Relaxed surfaces of MgIrIn5 (P4/mmm)

Miller indices refer to the conventional cell with roughly a = 4.5 Å, c = 7.5 Å. A slab's termination, or an adsorbate's site, needn't be the most stable one. Unless it was free, the lattice is the bulk crystal's, which may come from another functional.

A (101) slab (20 In, 4 Ir and 4 Mg atoms), relaxed in r2SCAN with the first 12 atoms held:
28
Lattice="4.5785 0 0 0 8.8647 0 0 0 29.2298" pbc="T T F"
In 0 3.381 11.883
In 2.289 8.436 12.258
Ir 0 0.885 13.051
In 2.289 5.318 13.051
In 2.289 2.199 13.843
In 0 7.254 14.219
Mg 0 4.135 15.011
In 0 1.017 15.803
In 2.289 6.072 16.179
In 2.289 2.953 16.971
Ir 0 7.385 16.971
In 2.289 8.699 17.764
Mg 0 0.2 7.589
In 0 5.593 7.844
In 2.289 2.079 7.979
Ir 0 3.11 9.081
In 2.289 7.574 9.12
In 2.289 4.484 9.842
In 0 0.735 10.38
Mg 0 6.464 11.086
In 0 4.908 18.135
Mg 0 1.663 18.911
In 0 7.541 19.816
In 2.289 3.577 20.037
Ir 0 4.969 20.797
In 2.289 0.562 20.998
In 2.289 6.149 21.635
In 0 2.559 22.09

A (113) slab (60 In, 12 Ir and 12 Mg atoms), relaxed in r2SCAN with the first 32 atoms held:
84
Lattice="6.4749 0 0 0 24.6537 0 0 0 26.3017" pbc="T T F"
In 0 7.225 11.157
Mg 3.237 7.225 11.157
Mg 0 19.552 11.157
In 3.237 19.552 11.157
In 1.619 9.893 11.942
In 4.856 9.893 11.942
In 1.619 22.22 11.942
In 4.856 22.22 11.942
Ir 0 12.113 12.154
Ir 3.237 24.44 12.154
In 1.619 2.006 12.366
In 4.856 2.006 12.366
In 1.619 14.333 12.366
In 4.856 14.333 12.366
Mg 0 4.674 13.151
In 3.237 4.674 13.151
In 0 17.001 13.151
Mg 3.237 17.001 13.151
In 1.619 7.342 13.936
In 4.856 7.342 13.936
In 1.619 19.669 13.936
In 4.856 19.669 13.936
Ir 3.237 9.562 14.148
Ir 0 21.889 14.148
In 1.619 11.782 14.36
In 4.856 11.782 14.36
In 1.619 24.109 14.36
In 4.856 24.109 14.36
In 0 2.124 15.144
Mg 3.237 2.124 15.144
Mg 0 14.45 15.144
In 3.237 14.45 15.144
In 1.53 4.82 6.977
In 4.945 4.82 6.977
In 3.237 2.215 7.489
Mg 0 2.304 7.795
In 1.654 15.851 7.984
In 4.821 15.851 7.984
In 1.689 19.877 8.262
In 4.786 19.877 8.262
In 1.524 7.971 8.37
In 4.951 7.971 8.37
Ir 3.237 5.962 8.658
Ir 0 17.874 8.766
In 0 22.411 9.113
In 3.237 10.334 9.18
Mg 3.237 22.442 9.36
Mg 0 10.381 9.45
In 1.56 12.831 9.721
In 4.915 12.831 9.721
In 1.642 0.371 9.802
In 4.833 0.371 9.802
Ir 3.237 14.89 10.098
In 1.619 4.59 10.215
In 4.856 4.59 10.215
Ir 0 2.53 10.363
In 1.652 17.029 10.662
In 4.823 17.029 10.662
In 1.586 4.646 15.64
In 4.889 4.646 15.64
Ir 3.237 19.146 15.938
In 1.618 17.086 16.087
In 4.856 17.086 16.087
Ir 0 6.786 16.204
In 1.595 21.305 16.5
In 4.879 21.305 16.5
In 1.678 8.845 16.581
In 4.797 8.845 16.581
Mg 3.237 11.294 16.851
Mg 0 23.887 16.942
In 0 11.342 17.122
In 3.237 23.919 17.188
Ir 3.237 3.801 17.536
Ir 0 15.714 17.644
In 1.714 13.705 17.931
In 4.761 13.705 17.931
In 1.549 1.798 18.04
In 4.926 1.798 18.04
In 1.583 5.825 18.318
In 4.891 5.825 18.318
Mg 3.237 19.371 18.507
In 0 19.461 18.813
In 1.708 16.855 19.325
In 4.767 16.855 19.325

A (001) slab (10 In, 2 Ir and 2 Mg atoms), relaxed in r2SCAN with the first 5 atoms held:
14
Lattice="4.5785 0 0 0 4.5785 0 0 0 27.2603" pbc="T T F"
Ir 0 0 10.965
In 2.289 0 12.499
In 0 2.289 12.499
Mg 0 0 14.761
In 2.289 2.289 14.761
In 2.289 2.289 6.921
Mg 0 0 7.284
In 2.289 0 9.414
In 0 2.289 9.414
In 2.289 0 17.036
In 0 2.289 17.036
Ir 0 0 18.58
In 2.289 0 20.099
In 0 2.289 20.099

A (112) slab (25 In, 5 Ir and 5 Mg atoms), relaxed in r2SCAN with the first 7 atoms held:
35
Lattice="6.4749 0 0 0 9.9772 0 0 0 24.6644" pbc="T T F"
In 1.619 8.779 12.096
In 4.856 8.779 12.096
Mg 0 1.573 12.332
In 3.237 1.573 12.332
Ir 3.237 6.562 12.332
In 1.619 4.344 12.568
In 4.856 4.344 12.568
In 1.513 3.194 7.011
In 4.962 3.194 7.011
In 3.237 5.914 7.267
In 1.7 8.965 7.411
In 4.775 8.965 7.411
Mg 0 6.278 7.606
Ir 3.237 1.272 7.798
Mg 3.237 3.39 9.628
Ir 0 8.425 9.575
In 1.516 0.816 9.774
In 4.959 0.816 9.774
In 0 3.684 9.96
In 1.729 6.402 10.063
In 4.746 6.402 10.063
In 1.729 6.721 14.601
In 4.746 6.721 14.601
In 0 9.44 14.705
In 1.516 2.331 14.891
In 4.959 2.331 14.891
Mg 3.237 9.733 15.037
Ir 0 4.699 15.09
Ir 3.237 1.874 16.867
Mg 0 6.845 17.058
In 1.7 4.159 17.253
In 4.775 4.159 17.253
In 3.237 7.21 17.397
In 1.513 9.929 17.653
In 4.962 9.929 17.653

A (201) slab (25 In, 5 Ir and 5 Mg atoms), relaxed in r2SCAN with the first 14 atoms held:
35
Lattice="4.5785 0 0 0 15.857 0 0 0 25.2987" pbc="T T F"
In 2.289 6.607 10.901
Mg 0 14.535 10.901
In 2.289 0.843 11.553
In 0 8.772 11.553
Ir 0 2.312 11.996
In 2.289 3.781 12.439
In 0 11.709 12.439
Mg 0 5.946 13.092
In 2.289 13.874 13.092
In 0 0.182 13.745
In 2.289 8.111 13.745
Ir 0 9.579 14.188
In 0 3.12 14.631
In 2.289 11.048 14.631
In 2.289 6.605 7.401
Ir 0 5.301 7.902
In 2.289 3.674 7.979
In 0 12.971 8.116
Mg 0 7.818 8.785
In 2.289 9.669 8.841
In 2.289 15.109 8.817
In 0 1.541 9.169
Ir 0 10.766 9.763
In 0 4.472 10.344
In 2.289 12.29 10.292
Mg 0 13.213 15.181
In 2.289 5.352 15.309
In 2.289 15.52 15.956
In 0 7.479 16.056
Ir 0 1.134 16.394
In 0 10.506 16.939
In 2.289 2.44 17.171
Mg 0 4.411 17.178
In 2.289 12.682 17.335
In 0 14.796 18.053
